Crystal record: Ag6O2ClBr (Cmmm)

Ag6O2ClBr was modelled from K6O2ClBr (Cmmm; itself a constructed crystal) by replacing K by Rb, then replacing Rb by Ag.

How was it computed?
VASP relaxed the cell in PBEsol, with PBE PAW potentials (O, Cl, Br, Ag), a 520 eV cutoff, Gaussian smearing of 0.02 eV.

Computing times, on virtual CPUs of a shared Intel Xeon server
Method | k-points | One run
PBEsol (VASP) | 4×4×5 | 90 s on 1 CPU
v2-sregTM (VASP) | 4×4×5 | 2.3 min on 1 CPU
r2SCAN (VASP) | 4×4×5 | 3.3 min on 1 CPU
One run is the wall time to compute the 10-atom cell from scratch, at fixed geometry with those k-points, plus any analysis of its bands, orbitals and charges, which differs between methods.

A machine-learned potential finds that this structure, once disturbed, distorts and gains at least 50 meV per atom. The formation energy's elemental references include the Br2 molecule.

What does the calculation predict?
Property | PBEsol
Formation energy (eV/atom) | −0.112
Volume per atom (Å³) | 17.40
Highest TO phonon at Γ (cm⁻¹) | 409

It has no band gap in PBEsol.

What is known of its stability?
At 0 K, PBEsol finds it unstable, with imaginary vibration at the zone centre (down to 67i cm⁻¹). r2SCAN in the program VASP and the machine-learned potential MACE-MPA-0 relax the crystal into a higher symmetry, or very nearly so.

Where are the atoms?
The crystal is orthorhombic (Cmmm). Its primitive cell in extended XYZ format, in Å:
10
Lattice="4.3908 -4.4283 0 4.3908 4.4283 0 0 0 4.4752" pbc="T T T"
O 2.195 2.214 2.238
O 2.195 -2.214 2.238
Cl 4.391 0 0
Ag 2.195 2.214 0
Ag 2.195 -2.214 0
Ag 2.686 0 2.238
Ag 6.095 0 2.238
Ag 4.391 -2.489 2.238
Ag 4.391 2.489 2.238
Br 0 0 0

Ag has 2 Br at 2.96 to 3.50, 2 Cl at 2.81 to 3.35 and 2 O at 2.21 to 2.27 Å.